Relaxed crystal structures

RbAgZrSeS2 (Cmcm), relaxed in r2SCAN+rVV10:
{"group": "Cmcm", "cell": {"a": 3.856, "b": 14.925, "c": 10.335}, "sites": [["Rb", "4c", 0, 0.7517, 0.25], ["Ag", "4c", 0, 0.4514, 0.25], ["Zr", "4a", 0, 0, 0], ["Se", "4c", 0, 0.0691, 0.25], ["S", "8f", 0, 0.3834, 0.035]]}

Rb2AgVSe4 (Fddd), relaxed in r2SCAN+rVV10:
{"group": "Fddd", "origin": 2, "cell": {"a": 5.952, "b": 18.241, "c": 25.09}, "sites": [["V", "8a", 0.125, 0.125, 0.125], ["Ag", "8b", 0.125, 0.125, 0.625], ["Rb", "16g", 0.125, 0.125, 0.4707], ["Se", "32h", 0.3303, 0.2009, 0.1792]]}

Ba4AgAsSe2 (P4/mmm), relaxed in r2SCAN+rVV10:
{"group": "P4/mmm", "cell": {"a": 6.636, "c": 6.692}, "sites": [["Ag", "1a", 0, 0, 0], ["As", "1c", 0.5, 0.5, 0], ["Se", "2e", 0, 0.5, 0.5], ["Ba", "2f", 0, 0.5, 0], ["Ba", "1b", 0, 0, 0.5], ["Ba", "1d", 0.5, 0.5, 0.5]]}

Ba2AgAs (R-3m), relaxed in r2SCAN+rVV10:
{"group": "R-3m", "cell": {"a": 4.793, "c": 23.517}, "sites": [["As", "3a", 0, 0, 0], ["Ag", "3b", 0, 0, 0.5], ["Ba", "6c", 0, 0, 0.2609]]}

K4AgAsSe (R3m), relaxed in r2SCAN+rVV10:
{"group": "R3m", "cell": {"a": 5.573, "c": 27.694}, "sites": [["Ag", "3a", 0, 0, 0], ["As", "3a", 0, 0, 0.0874], ["Se", "3a", 0, 0, 0.9088], ["K", "3a", 0, 0, 0.2037], ["K", "3a", 0, 0, 0.7892], ["K", "3a", 0, 0, 0.388], ["K", "3a", 0, 0, 0.6213]]}

Ba2AgAsSe (P63/mmc), relaxed in r2SCAN+rVV10:
{"group": "P6_3/mmc", "cell": {"a": 4.624, "c": 16.592}, "sites": [["Se", "2a", 0, 0, 0], ["Ba", "4f", "1/3", "2/3", 0.1157], ["Ag", "2b", 0, 0, 0.25], ["As", "2d", "1/3", "2/3", 0.75]]}

K4AgBiSe (Imma), relaxed in r2SCAN+rVV10:
{"group": "Imma", "cell": {"a": 19.068, "b": 6.013, "c": 8.62}, "sites": [["Ag", "4a", 0, 0, 0], ["Bi", "4e", 0, 0.25, 0.2692], ["Se", "4d", 0.25, 0.25, 0.75], ["K", "8i", 0.0934, 0.25, 0.6441], ["K", "8i", 0.1831, 0.25, 0.1104]]}

Na4AgAsSe (Imma), relaxed in r2SCAN:
{"group": "Imma", "cell": {"a": 16.56, "b": 5.402, "c": 7.53}, "sites": [["Ag", "4a", 0, 0, 0], ["As", "4e", 0, 0.25, 0.2842], ["Se", "4d", 0.25, 0.25, 0.75], ["Na", "8i", 0.0906, 0.25, 0.636], ["Na", "8i", 0.1772, 0.25, 0.1209]]}

Ag2MgSn3Se2S6 (R-3m), relaxed in r2SCAN:
{"group": "R-3m", "cell": {"a": 7.715, "c": 18.652}, "sites": [["Mg", "3a", 0, 0, 0], ["Sn", "9d", 0.5, 0, 0.5], ["Ag", "6c", 0, 0, 0.4076], ["Se", "6c", 0, 0, 0.2528], ["S", "18h", 0.1506, 0.8494, 0.0889]]}

Ag2CdSn3Se2S6 (R-3m), relaxed in r2SCAN+rVV10:
{"group": "R-3m", "cell": {"a": 7.711, "c": 18.877}, "sites": [["Cd", "3a", 0, 0, 0], ["Sn", "9d", 0.5, 0, 0.5], ["Ag", "6c", 0, 0, 0.4072], ["Se", "6c", 0, 0, 0.2527], ["S", "18h", 0.1526, 0.8474, 0.0913]]}

AgScSnSe2S2 (Imma), relaxed in r2SCAN+rVV10:
{"group": "Imma", "cell": {"a": 7.608, "b": 7.808, "c": 11.067}, "sites": [["Sn", "4a", 0, 0, 0], ["Sc", "4d", 0.25, 0.25, 0.75], ["Ag", "4e", 0, 0.25, 0.3361], ["S", "8h", 0, 0.9721, 0.2337], ["Se", "8i", 0.2459, 0.25, 0.9991]]}

AgInSnSeS3 (Ima2), relaxed in r2SCAN:
{"group": "Ima2", "cell": {"a": 7.761, "b": 10.943, "c": 7.725}, "sites": [["Sn", "4a", 0, 0, 0], ["In", "4b", 0.25, 0.7494, 0.2459], ["Ag", "4b", 0.25, 0.3527, 0.0288], ["S", "8c", 0.979, 0.2343, -0.0036], ["Se", "4b", 0.25, 0.0015, 0.2445], ["S", "4b", 0.25, 0.995, 0.7713]]}

Ag2MgSn3Se4S4 (C2/m), relaxed in r2SCAN:
{"group": "C2/m", "cell": {"a": 13.526, "b": 7.816, "c": 7.674, "beta": 124.91}, "sites": [["Mg", "2a", 0, 0, 0], ["Sn", "2c", 0, 0, 0.5], ["Sn", "4f", 0.25, 0.25, 0.5], ["Ag", "4i", 0.5812, 0, 0.7942], ["Se", "4i", 0.2452, 0, 0.2563], ["Se", "4i", 0.2499, 0, 0.7529], ["S", "8j", 0.983, 0.2221, 0.7317]]}

AgInSnSe2S2 (Imma), relaxed in r2SCAN+rVV10:
{"group": "Imma", "cell": {"a": 7.728, "b": 7.836, "c": 11.049}, "sites": [["Sn", "4a", 0, 0, 0], ["In", "4d", 0.25, 0.25, 0.75], ["Ag", "4e", 0, 0.25, 0.3388], ["S", "8h", 0, 0.9757, 0.2323], ["Se", "8i", 0.2435, 0.25, 0.0005]]}
